Relaxed structures from a DFT study of an O vacancy near the interface of HfO2/SiO2 on Si(001)

They can include metastable forms and reference structures, such as a clean host or a free molecule. Learned potentials proposed many of the starting structures, and made any amorphous part.

A periodic cell (H4Hf33O129Si122), relaxed in r2SCAN:
288
Lattice="10.8885 0 0 0 10.8885 0 1.0762 -0.3654 37.9438" pbc="T T T"
O 2.812 2.777 0.145
O 8.269 8.165 0.183
Si 9.438 9.296 0.238
Si 4.01 3.882 0.274
Si 1.561 1.766 0.413
Si 1.977 7.077 0.36
Si 4.06 9.431 0.421
Si 7.171 7.003 0.474
Si 7.487 1.829 0.558
Si 9.147 3.62 0.6
Si 0.206 8.175 1.534
Si 2.786 0.094 1.625
Si 5.641 2.81 1.647
Si 8.458 0.054 1.708
Si 3.001 5.5 1.714
Si 5.595 8.229 1.731
Si 0.063 2.803 1.85
Si 8.269 5.427 1.796
Si 4.226 1.428 2.985
Si 9.736 6.844 3.002
Si 1.476 9.576 3.002
Si 6.989 9.619 3.04
Si 1.516 4.208 3.069
Si 4.295 6.855 3.132
Si 9.733 1.346 3.201
Si 6.877 4.152 3.157
Si 5.581 0.076 4.391
Si 2.878 2.792 4.387
Si 0.164 5.542 4.448
Si 2.859 8.242 4.396
Si 8.351 8.219 4.377
Si 0.203 -0.001 4.505
Si 8.292 2.762 4.453
Si 5.594 5.517 4.541
Si 1.547 1.432 5.805
Si 6.913 1.426 5.801
Si 4.19 4.143 5.819
Si 9.671 4.157 5.793
Si 1.504 6.908 5.799
Si 6.997 6.896 5.819
Si 4.223 9.605 5.779
Si 9.671 9.559 5.813
Si 8.296 0.065 7.132
Si 2.887 0.082 7.187
Si 5.561 2.791 7.172
Si 11.036 2.792 7.151
Si 2.843 5.534 7.153
Si 8.328 5.519 7.192
Si 11.028 8.225 7.192
Si 5.597 8.254 7.155
Si 9.644 1.433 8.501
Si 1.484 4.189 8.518
Si 6.927 4.151 8.529
Si 4.219 6.88 8.511
Si 1.494 9.606 8.536
Si 6.95 9.627 8.525
Si 4.223 1.454 8.575
Si 9.668 6.888 8.58
Si 5.62 0.101 9.908
Si 10.977 0.065 9.875
Si 8.277 2.776 9.889
Si 2.84 2.857 9.896
Si 5.566 5.519 9.887
Si 11.021 5.512 9.925
Si 2.875 8.248 9.886
Si 8.291 8.281 9.917
Si 1.424 1.479 11.172
Si 9.607 4.151 11.247
Si 6.902 6.91 11.236
Si 4.267 9.614 11.231
Si 6.957 1.435 11.338
Si 4.221 4.188 11.305
Si 1.502 6.9 11.258
Si 9.618 9.653 11.332
Si 2.875 0.169 12.433
Si 10.905 2.734 12.595
Si 8.257 5.56 12.574
Si 11.024 8.269 12.611
Si 5.588 2.812 12.68
Si 2.869 5.587 12.656
Si 5.598 8.261 12.665
Si 8.254 0.082 12.811
Si 1.444 4.12 13.805
Si 1.55 9.727 13.786
Si 9.644 6.896 13.944
Si 4.201 1.387 13.953
Si 6.899 4.261 14.013
Si 4.165 7.008 14.08
Si 9.577 1.481 14.206
Si 6.918 9.548 14.206
Si 2.578 2.587 15.129
Si 10.857 5.308 15.134
Si 0.458 0.3 15.247
Si 3.188 8.867 15.223
Si 5.009 10.48 15.272
Si 8.479 3.265 15.435
Si 5.752 5.847 15.354
Si 8.164 7.895 15.5
O 1.517 1.468 15.688
O 9.729 4.275 15.788
O 6.964 6.839 15.849
H 0.767 5.994 16.177
O 3.092 3.362 16.46
O 11.144 10.319 16.625
H 5.265 0.026 16.676
O 5.04 5.349 16.74
O 2.429 8.689 16.696
O 7.652 3.055 16.848
O 8.917 8.124 16.956
Si 1.274 9.454 17.564
O 0.963 3.935 17.945
Si 2.538 3.513 17.969
O 10.055 5.965 18.041
Si 4.529 5.838 18.225
Si 9.808 7.561 18.2
O 11.226 8.342 18.282
Si 7.779 3.175 18.462
O 3.413 4.707 18.645
O 2.047 10.407 18.62
O 2.804 2.11 18.716
Si 10.572 4.571 18.709
O 9.339 3.5 18.776
O 7.32 1.753 19.079
O 6.841 4.367 19.135
Si 2.178 0.862 19.531
O 9.012 7.772 19.617
O 0.663 1.335 19.891
O 6.757 10.12 19.94
Si 7.555 0.634 20.236
O 10.961 4.857 20.239
O 9.175 0.394 20.329
Si 6.627 4.859 20.7
O 3.036 0.56 20.857
Si 10.467 1.055 21.026
O 6.488 6.458 21.071
Hf 6.071 8.682 21.117
Si 9.255 7.95 21.209
O 5.334 4.059 21.303
O 7.967 4.451 21.497
O 3.313 5.681 21.615
O 10.362 8.97 21.602
O 7.144 1.209 21.674
Hf 9.964 4.452 21.847
O 4.249 8.135 21.824
O 10.157 2.42 21.915
O 9.473 6.543 22.034
O 7.848 8.401 21.984
O 2.925 3.081 22.137
Si 3.973 4.295 22.127
O 1.628 7.679 22.054
O 11.11 0.257 22.291
Si 3.075 7.115 22.301
O 5.57 10.119 22.499
Hf 3.219 0.994 22.785
Hf 0.781 9.194 23.078
O 11.455 4.832 23.153
Hf 7.655 6.431 23.155
O 2.692 9.893 23.229
Hf 6.654 0.736 23.519
O 4.994 1.864 23.547
O 1.67 1.781 23.725
O 3.949 4.522 23.794
O 6.558 4.873 23.802
O 9 4.752 23.944
O 5.954 7.439 23.882
Hf 10.523 1.482 23.953
O 8.496 1.851 24.004
O 3.398 7.129 23.976
Hf 4.552 9.06 24.007
Hf 1.955 3.783 24.191
O 11.529 7.778 24.6
Hf 10.489 5.99 24.723
O 8.719 7.296 24.692
O 10.747 10.537 24.702
Hf 5.13 5.835 24.948
O 6.232 10.039 24.883
O 3.732 0.336 25.025
Hf 7.607 3.503 24.975
O 11.079 3.03 25.241
O 6.651 1.577 25.521
O 1.441 5.433 25.484
Hf 4.617 2.128 25.703
O 2.803 2.974 25.901
O 5.676 3.938 25.911
O 3.781 8.724 25.93
Hf 2.235 7.269 25.967
O 6.727 6.233 26.308
O 8.657 9.701 26.442
O 3.833 5.969 26.465
O 9.837 5.959 26.587
Hf 8.341 7.516 26.711
Hf 6.878 10.581 26.732
O 1.508 0.726 26.833
O 1.343 9.067 26.821
Hf 3.076 10.416 26.831
Hf 10.574 10.358 26.762
O 8.06 3.699 26.876
O 9.97 1.396 26.996
Hf 0.996 2.665 27.148
O 4.751 0.821 27.324
O 6.554 8.768 27.546
Hf 6.558 4.854 27.855
O 2.023 6.873 28.038
O 10.031 7.912 27.97
O 7.317 1.07 28.173
O 10.434 3.869 28.18
O 2.287 3.751 28.305
Hf 8.928 2.438 28.351
O 4.956 3.612 28.427
Hf 3.434 5.429 28.463
O 8.07 6.129 28.508
Hf 9.998 5.818 28.723
O 5.276 6.338 28.828
O 2.832 9.672 28.817
O 10.674 10.294 28.843
Hf 0.892 8.469 28.939
Hf 5.643 1.819 29.19
O 0.967 1.829 29.327
O 7.348 3.417 29.375
Hf 5.805 8.283 29.368
O 5.447 10.452 29.652
O 3.766 1.471 29.877
O 11.113 6.908 30.081
Hf 2.397 2.938 30.187
O 9.325 1.84 30.252
O 2.948 5.084 30.355
O 7.417 8.175 30.353
Hf 3.628 10.323 30.484
Hf 10.941 0.453 30.561
O 9.575 4.637 30.716
O 4.438 8.437 30.867
O 0.985 9.331 30.851
O 5.887 2.472 31.224
Hf 7.967 3.217 31.367
O 1.978 0.838 31.587
O 1.091 3.667 31.635
Si 10.613 4.485 31.937
Si 7.75 8.374 31.921
O 3.539 3.358 32.051
O 7.103 4.895 32.057
Hf 11.205 7.849 32.113
O 2.429 7.192 32.238
O 9.212 7.81 32.173
O 9.922 0.056 32.258
O 7.506 9.919 32.309
Hf 2.554 5.165 32.439
Si 4.867 2.577 32.499
O 7.856 1.681 32.602
O 11.273 5.798 32.595
O 6.537 7.56 32.736
O 3.244 9.819 32.678
Si 8.451 0.22 32.909
O 4.291 1.101 32.887
O 4.752 5.921 32.922
Hf 4.091 7.935 32.935
Si 2.78 0.456 32.976
O 9.789 3.586 33.048
Si 6.403 5.908 33.071
O 5.46 3.306 33.835
O 11.211 8.707 33.904
O 1.949 0.764 34.296
O 2.46 5.196 34.406
O 8.29 0.062 34.537
O 7.204 5.81 34.491
Si 9.998 3.436 34.709
O 3.441 7.609 34.794
O 11.52 2.874 35.053
O 8.797 2.512 35.233
O 9.268 7.458 35.222
O 3.498 2.524 35.32
O 9.653 4.909 35.27
Si 10.764 8.135 35.339
Si 1.966 1.943 35.423
Si 5.123 2.79 35.363
Si 2.458 6.454 35.421
Si 7.826 1.242 35.541
O 6.212 1.566 35.508
Si 8.497 6.052 35.458
O 11.839 6.984 35.709
O 5.432 3.799 36.612
O 10.799 9.22 36.583
O 1.852 1.272 36.897
O 2.874 5.905 36.899
O 7.866 6.004 36.957
O 8.16 0.802 37.052
H 10.713 3.673 37.214
H 5.782 9.649 37.157
O 4.049 7.937 37.881

A periodic cell (H4Hf33O129Si122, charge +1, net moment 1 μB), relaxed in r2SCAN:
288
Lattice="10.8885 0 0 0 10.8885 0 1.0762 -0.3654 37.9438" pbc="T T T"
O 2.853 2.761 0.154
O 8.319 8.144 0.193
Si 9.472 9.291 0.25
Si 4.042 3.877 0.29
Si 1.597 1.757 0.43
Si 2.016 7.075 0.376
Si 4.108 9.418 0.426
Si 7.212 6.994 0.496
Si 7.525 1.824 0.564
Si 9.194 3.612 0.606
Si 0.253 8.18 1.545
Si 2.837 0.084 1.631
Si 8.502 0.052 1.716
Si 5.687 2.81 1.657
Si 3.044 5.497 1.728
Si 5.644 8.226 1.748
Si 8.323 5.419 1.807
Si 0.11 2.801 1.865
Si 4.281 1.419 2.992
Si 9.793 6.837 3.011
Si 1.533 9.569 3.013
Si 1.569 4.201 3.084
Si 4.35 6.845 3.143
Si 7.044 9.613 3.054
Si 9.787 1.337 3.21
Si 6.934 4.143 3.168
Si 5.642 0.074 4.401
Si 2.94 2.787 4.396
Si 2.921 8.236 4.406
Si 8.415 8.215 4.387
Si 0.266 -0.004 4.513
Si 8.354 2.756 4.463
Si 0.226 5.54 4.46
Si 5.658 5.512 4.551
Si 1.615 1.425 5.813
Si 6.982 1.419 5.812
Si 4.261 4.134 5.827
Si 9.739 4.149 5.801
Si 1.575 6.901 5.811
Si 7.067 6.889 5.827
Si 4.292 9.597 5.787
Si 9.742 9.552 5.822
Si 8.373 0.062 7.141
Si 2.961 0.077 7.194
Si 0.224 2.789 7.16
Si 5.636 2.786 7.181
Si 2.925 5.532 7.162
Si 8.404 5.514 7.199
Si 0.216 8.221 7.201
Si 5.674 8.251 7.163
Si 9.725 1.428 8.512
Si 7.006 4.146 8.535
Si 1.572 4.182 8.521
Si 4.303 6.877 8.525
Si 1.577 9.598 8.545
Si 7.034 9.618 8.532
Si 4.306 1.443 8.582
Si 9.752 6.879 8.586
Si 5.706 0.089 9.915
Si 11.065 0.058 9.882
Si 8.361 2.777 9.895
Si 2.933 2.853 9.899
Si 5.659 5.519 9.898
Si 11.121 5.511 9.925
Si 2.965 8.25 9.901
Si 8.38 8.275 9.922
Si 1.525 1.469 11.171
Si 9.709 4.152 11.239
Si 7.044 1.425 11.336
Si 4.315 4.184 11.31
Si 1.598 6.896 11.27
Si 6.999 6.909 11.25
Si 4.363 9.607 11.255
Si 9.714 9.637 11.337
Si 2.979 0.177 12.45
Si 11.002 2.726 12.577
Si 8.393 5.58 12.575
Si 11.128 8.266 12.629
Si 5.685 2.807 12.68
Si 2.972 5.585 12.665
Si 5.696 8.247 12.694
Si 8.344 0.067 12.799
Si 1.526 4.121 13.787
Si 1.67 9.716 13.798
Si 4.302 1.401 13.983
Si 7.045 4.247 13.971
Si 9.759 6.909 13.993
Si 4.265 6.984 14.121
Si 9.694 1.446 14.173
Si 7.021 9.554 14.22
Si 2.639 2.594 15.119
Si 0.563 0.281 15.248
Si 10.963 5.289 15.155
Si 3.308 8.865 15.241
Si 5.923 5.826 15.308
Si 5.116 10.486 15.287
Si 8.622 3.222 15.377
Si 8.27 7.926 15.54
O 1.592 1.477 15.709
O 9.853 4.225 15.809
O 7.08 6.847 15.84
H 0.88 5.924 16.224
O 3.084 3.43 16.474
O 11.229 10.298 16.627
H 5.369 0.021 16.698
O 5.36 5.239 16.742
O 2.559 8.724 16.723
O 7.797 2.954 16.813
O 8.944 8.14 17.048
Si 1.342 9.408 17.559
Si 5.169 4.084 17.816
Si 2.574 3.415 18.02
O 10.062 5.936 18.027
O 1.067 3.991 18.153
Si 9.882 7.539 18.237
O 11.328 8.242 18.22
Si 7.856 3.06 18.411
O 2.781 1.926 18.57
O 3.802 4.313 18.688
O 1.992 10.302 18.733
Si 10.595 4.615 18.792
O 9.311 3.563 18.875
O 6.61 4.239 18.935
O 7.361 1.71 19.093
Si 2.161 0.8 19.546
O 9.248 7.728 19.735
O 0.7 1.427 19.908
O 6.85 10.054 19.853
O 9.273 0.36 20.216
Si 7.646 0.541 20.217
O 6.008 6.638 20.16
O 10.884 4.957 20.324
Si 6.404 5.118 20.475
O 3.047 0.547 20.852
Hf 5.969 8.613 20.901
Si 10.471 1.099 21.003
O 5.24 4.29 21.248
O 7.793 4.972 21.291
Si 9.23 7.873 21.339
O 3.077 5.735 21.552
O 7.287 1.091 21.665
O 7.63 7.967 21.812
O 4.169 8.136 21.776
O 10.013 2.44 21.871
Hf 9.825 4.481 21.872
O 2.847 3.125 22.029
Si 3.83 4.382 22.045
O 1.517 7.875 21.957
O 9.97 9.089 21.994
Si 2.919 7.186 22.229
O 11.155 0.331 22.261
O 9.58 6.564 22.278
O 5.694 9.956 22.433
Hf 3.14 1.083 22.768
O 11.336 4.767 23.145
Hf 0.709 9.304 23.127
O 4.962 1.739 23.191
Hf 7.619 6.409 23.297
O 2.707 9.981 23.316
Hf 6.558 0.693 23.465
O 1.588 1.891 23.733
O 3.854 4.58 23.711
O 6.469 4.837 23.779
O 8.893 4.723 23.932
O 3.255 7.165 23.895
O 5.866 7.366 23.872
Hf 4.533 9.003 23.88
Hf 10.454 1.564 23.964
O 8.403 1.846 24.051
Hf 1.908 3.834 24.222
O 11.443 7.824 24.568
Hf 10.413 6.015 24.694
O 8.641 7.316 24.744
O 10.709 10.63 24.714
Hf 5.023 5.813 24.944
O 6.087 10.036 24.873
Hf 7.466 3.458 24.975
O 3.634 0.667 25.227
O 10.995 3.069 25.279
O 1.36 5.502 25.435
O 6.419 1.619 25.483
O 3.675 8.78 25.815
O 5.571 4.014 25.897
Hf 2.141 7.345 25.912
O 2.713 3.109 25.956
Hf 4.543 2.239 26.205
O 6.658 6.212 26.305
O 8.575 9.69 26.445
O 3.728 6.035 26.458
O 9.786 5.982 26.581
Hf 6.741 10.541 26.725
Hf 8.261 7.509 26.769
O 1.228 9.091 26.805
Hf 3.007 10.43 26.793
Hf 10.474 10.407 26.777
O 1.437 0.761 26.915
O 7.962 3.659 26.868
O 9.908 1.433 27.005
Hf 0.928 2.692 27.171
O 4.786 0.552 27.468
O 6.47 8.735 27.583
Hf 6.472 4.789 27.838
O 1.871 6.904 28.005
O 9.907 7.903 28.041
O 5.017 3.156 28.142
O 7.32 0.993 28.168
O 10.369 3.884 28.196
O 2.286 3.756 28.341
Hf 8.855 2.441 28.373
Hf 3.235 5.532 28.465
O 7.979 6.076 28.5
Hf 9.923 5.823 28.751
O 5.17 6.211 28.816
O 2.765 9.627 28.796
Hf 11.682 8.501 28.946
O 10.59 10.314 28.86
Hf 5.67 1.587 29.314
O 0.922 1.858 29.373
O 7.279 3.403 29.402
Hf 5.729 8.197 29.402
O 5.418 10.368 29.797
O 3.724 1.403 29.901
O 11.076 6.91 30.091
Hf 2.386 2.917 30.223
O 9.271 1.842 30.265
O 2.939 5.08 30.37
O 7.337 8.098 30.386
Hf 3.514 10.256 30.494
Hf 10.892 0.471 30.585
O 9.536 4.641 30.731
O 4.326 8.344 30.844
O 0.967 9.342 30.853
O 5.844 2.454 31.256
Hf 7.925 3.227 31.394
O 1.943 0.83 31.619
O 1.066 3.675 31.641
Si 10.581 4.481 31.949
Si 7.709 8.36 31.941
O 3.509 3.346 32.077
O 7.067 4.904 32.079
Hf 11.177 7.843 32.13
O 9.181 7.813 32.173
O 9.89 0.06 32.276
O 2.388 7.18 32.276
O 7.48 9.917 32.288
Si 4.834 2.566 32.542
Hf 2.519 5.157 32.469
O 7.82 1.675 32.608
O 11.235 5.795 32.61
O 3.221 9.806 32.676
O 6.499 7.564 32.78
Si 8.412 0.214 32.92
O 4.263 1.096 32.94
Si 2.758 0.445 33.003
O 4.723 5.913 32.952
Hf 4.059 7.919 32.965
O 9.766 3.572 33.054
Si 6.373 5.905 33.11
O 5.446 3.304 33.86
O 11.19 8.697 33.915
O 1.937 0.74 34.33
O 2.435 5.186 34.428
O 8.245 0.046 34.543
O 7.188 5.804 34.518
Si 9.986 3.419 34.721
O 3.416 7.601 34.813
O 11.509 2.856 35.06
O 8.786 2.491 35.235
O 9.256 7.45 35.233
O 3.486 2.526 35.337
O 9.641 4.894 35.276
Si 1.958 1.931 35.448
Si 5.112 2.787 35.391
Si 2.438 6.443 35.448
Si 10.75 8.129 35.356
O 6.198 1.56 35.535
Si 8.491 6.041 35.479
Si 7.81 1.229 35.561
O 11.82 6.973 35.725
O 5.439 3.805 36.624
O 10.806 9.222 36.589
O 1.863 1.267 36.924
O 2.873 5.904 36.919
O 7.88 5.993 36.984
O 8.171 0.791 37.065
H 10.759 3.672 37.222
H 5.833 9.632 37.163
O 4.103 7.918 37.884

A periodic cell (H4Hf33O129Si122, charge +2), relaxed in r2SCAN:
288
Lattice="10.8885 0 0 0 10.8885 0 1.0762 -0.3654 37.9438" pbc="T T T"
O 2.843 2.777 0.213
O 8.316 8.155 0.247
Si 9.468 9.298 0.23
Si 4.034 3.888 0.278
Si 2.015 7.074 0.347
Si 1.587 1.763 0.423
Si 4.112 9.427 0.405
Si 7.524 1.83 0.54
Si 7.209 6.994 0.485
Si 9.198 3.623 0.588
Si 2.84 0.09 1.633
Si 0.254 8.184 1.55
Si 8.497 0.062 1.721
Si 5.689 2.816 1.664
Si 3.036 5.505 1.738
Si 5.641 8.235 1.748
Si 8.327 5.418 1.813
Si 0.098 2.809 1.874
Si 4.28 1.424 2.982
Si 9.794 6.841 2.999
Si 1.533 9.575 3.002
Si 7.042 9.618 3.043
Si 1.565 4.204 3.074
Si 4.345 6.855 3.134
Si 9.779 1.343 3.208
Si 6.933 4.148 3.165
Si 5.642 0.079 4.406
Si 2.937 2.788 4.403
Si 2.917 8.245 4.414
Si 8.412 8.217 4.392
Si 0.262 -0.003 4.514
Si 8.351 2.762 4.477
Si 0.221 5.541 4.466
Si 5.65 5.516 4.552
Si 1.606 1.426 5.807
Si 6.979 1.42 5.811
Si 4.257 4.138 5.821
Si 9.737 4.153 5.8
Si 1.572 6.902 5.805
Si 7.059 6.89 5.819
Si 4.29 9.604 5.782
Si 9.741 9.555 5.815
Si 2.955 0.079 7.2
Si 8.371 0.061 7.152
Si 0.219 2.789 7.17
Si 5.631 2.789 7.186
Si 2.92 5.533 7.171
Si 8.396 5.515 7.205
Si 0.212 8.223 7.205
Si 5.668 8.253 7.17
Si 9.717 1.431 8.514
Si 7.001 4.147 8.531
Si 1.567 4.18 8.519
Si 4.301 6.878 8.525
Si 1.571 9.6 8.541
Si 7.03 9.615 8.53
Si 4.299 1.446 8.573
Si 9.744 6.882 8.577
Si 5.701 0.092 9.916
Si 11.058 0.058 9.892
Si 8.346 2.777 9.912
Si 2.932 2.853 9.906
Si 5.659 5.519 9.911
Si 11.108 5.508 9.926
Si 2.957 8.251 9.909
Si 8.374 8.268 9.932
Si 1.522 1.472 11.164
Si 9.692 4.162 11.237
Si 4.366 9.607 11.242
Si 7.027 1.422 11.343
Si 4.321 4.175 11.31
Si 1.585 6.891 11.258
Si 7.001 6.902 11.261
Si 9.699 9.637 11.334
Si 2.985 0.183 12.452
Si 10.989 2.728 12.57
Si 8.381 5.568 12.625
Si 11.109 8.253 12.626
Si 5.683 2.807 12.714
Si 2.969 5.58 12.652
Si 5.699 8.252 12.698
Si 8.325 0.06 12.809
Si 1.669 9.699 13.748
Si 1.514 4.129 13.754
Si 4.288 1.4 14.002
Si 7.037 4.233 14.021
Si 9.752 6.918 14.017
Si 9.678 1.454 14.145
Si 4.261 6.983 14.082
Si 7.009 9.549 14.239
Si 2.584 2.584 15.115
Si 0.53 0.238 15.203
Si 10.996 5.308 15.167
Si 3.29 8.846 15.217
Si 5.097 10.482 15.307
Si 8.648 3.214 15.44
Si 5.871 5.814 15.351
O 1.551 1.433 15.647
Si 8.25 7.91 15.599
O 9.895 4.225 15.752
O 7.045 6.841 15.816
H 0.912 5.934 16.237
O 2.948 3.471 16.428
O 11.166 10.202 16.524
H 5.355 0.004 16.714
O 5.21 5.259 16.708
O 2.507 8.663 16.653
O 7.943 2.927 16.872
O 8.891 8.102 17.101
Si 1.282 9.341 17.497
Si 5.058 3.839 17.552
Si 2.537 3.413 18.032
O 9.996 5.883 18.041
O 1.048 4.009 18.174
O 11.302 8.164 18.154
Si 9.85 7.483 18.285
O 2.723 1.87 18.427
Si 7.888 3.09 18.492
O 3.798 4.26 18.604
O 1.913 10.277 18.62
Si 10.588 4.597 18.85
O 9.405 3.468 18.948
O 6.891 4.315 19.025
O 7.397 1.695 19.099
Si 2.147 0.761 19.447
O 9.304 7.716 19.797
O 0.725 1.428 19.875
O 6.903 10.048 19.851
O 6.142 6.706 20.1
O 9.309 0.358 20.247
Si 7.678 0.546 20.223
O 10.898 5.027 20.355
Si 6.528 5.171 20.419
O 3.066 0.409 20.7
Hf 6.024 8.601 20.887
Si 10.512 1.122 20.991
O 5.338 4.436 21.237
O 7.858 5.096 21.386
Si 9.28 7.898 21.408
O 3.101 3.002 21.54
O 3.049 5.707 21.506
O 7.309 1.089 21.675
O 4.212 8.095 21.77
O 10.058 2.468 21.858
Si 3.859 4.344 21.892
Hf 9.862 4.516 21.909
O 7.68 7.989 21.853
O 1.563 7.895 21.956
O 10.025 9.136 22.016
O 11.258 0.377 22.238
Si 2.945 7.152 22.202
O 9.654 6.61 22.372
O 5.751 9.922 22.44
Hf 3.132 1.175 22.541
Hf 0.793 9.347 23.115
O 4.934 1.647 23.183
O 11.356 4.799 23.212
Hf 7.605 6.387 23.284
O 2.776 10.046 23.274
Hf 6.567 0.669 23.457
O 1.661 2.108 23.564
O 3.792 4.448 23.598
O 6.466 4.796 23.776
Hf 4.536 9.001 23.846
Hf 10.53 1.617 23.93
O 3.265 7.105 23.879
O 5.857 7.327 23.862
O 8.905 4.738 23.968
O 8.468 1.855 24.064
Hf 1.9 3.932 24.403
O 11.488 7.88 24.571
O 10.802 -0.189 24.718
Hf 10.389 6.108 24.675
O 8.619 7.35 24.74
Hf 4.989 5.759 24.872
O 6.056 10.029 24.886
Hf 7.491 3.447 24.972
O 3.587 0.704 25.327
O 11.041 3.013 25.332
O 6.434 1.606 25.473
O 1.28 5.554 25.54
O 3.661 8.793 25.793
O 5.562 4 25.881
Hf 2.15 7.372 25.932
O 2.71 3.125 26.061
Hf 4.548 2.225 26.22
O 6.622 6.217 26.284
O 3.713 5.992 26.427
O 8.583 9.706 26.428
O 9.735 6.004 26.57
Hf 6.752 10.555 26.714
Hf 8.231 7.517 26.75
O 1.226 9.092 26.835
Hf 3.018 10.433 26.821
Hf 10.484 10.423 26.766
O 7.942 3.659 26.882
O 1.435 0.747 26.995
O 9.907 1.433 27.064
Hf 0.917 2.667 27.246
O 4.812 0.558 27.503
O 6.475 8.753 27.593
Hf 6.445 4.808 27.805
O 1.91 6.932 28.034
O 9.898 7.903 28.045
O 7.315 1 28.178
O 4.992 3.18 28.155
O 10.343 3.897 28.215
Hf 8.831 2.455 28.383
O 2.242 3.777 28.402
Hf 3.24 5.531 28.465
O 7.947 6.08 28.498
Hf 9.891 5.84 28.73
O 5.156 6.238 28.81
O 2.769 9.62 28.831
O 10.579 10.314 28.868
Hf 11.67 8.506 28.95
Hf 5.667 1.6 29.306
O 0.909 1.865 29.414
O 7.244 3.395 29.42
Hf 5.731 8.209 29.402
O 5.42 10.372 29.823
O 3.72 1.407 29.922
O 11.053 6.912 30.102
Hf 2.387 2.917 30.248
O 9.246 1.842 30.286
O 2.973 5.087 30.394
O 7.334 8.097 30.399
Hf 3.522 10.263 30.508
Hf 10.869 0.468 30.587
O 9.506 4.637 30.759
O 4.34 8.347 30.874
O 0.941 9.345 30.868
O 5.831 2.446 31.279
Hf 7.904 3.224 31.39
O 1.934 0.832 31.643
O 1.059 3.694 31.65
Si 10.566 4.487 31.958
Si 7.693 8.37 31.951
O 3.49 3.344 32.116
O 7.059 4.903 32.103
Hf 11.155 7.84 32.11
O 9.162 7.825 32.212
O 9.878 0.061 32.297
O 2.373 7.189 32.287
O 7.458 9.926 32.303
Hf 2.505 5.167 32.452
Si 4.822 2.563 32.552
O 11.215 5.8 32.627
O 7.812 1.691 32.651
O 3.218 9.809 32.702
O 6.489 7.571 32.8
Si 8.399 0.221 32.923
Si 2.749 0.445 33.016
O 4.252 1.104 32.99
O 4.714 5.915 32.975
Hf 4.054 7.923 32.952
O 9.777 3.569 33.082
Si 6.362 5.912 33.115
O 5.438 3.308 33.874
O 11.198 8.689 33.92
O 1.931 0.741 34.353
O 2.415 5.182 34.433
O 7.179 5.809 34.535
O 8.237 0.042 34.556
Si 9.985 3.421 34.728
O 3.412 7.608 34.831
O 11.504 2.862 35.104
O 8.795 2.493 35.281
O 9.636 4.89 35.309
O 9.257 7.451 35.269
Si 10.756 8.121 35.344
Si 1.952 1.937 35.449
O 3.482 2.528 35.39
Si 5.106 2.788 35.387
Si 2.434 6.446 35.428
Si 8.486 6.04 35.471
Si 7.806 1.232 35.553
O 6.195 1.571 35.571
O 11.824 6.983 35.774
O 5.43 3.812 36.634
O 10.795 9.227 36.59
O 1.853 1.271 36.941
O 2.877 5.894 36.914
O 7.876 5.995 36.993
O 8.156 0.779 37.072
H 5.832 9.639 37.143
H 10.794 3.709 37.228
O 4.103 7.924 37.901
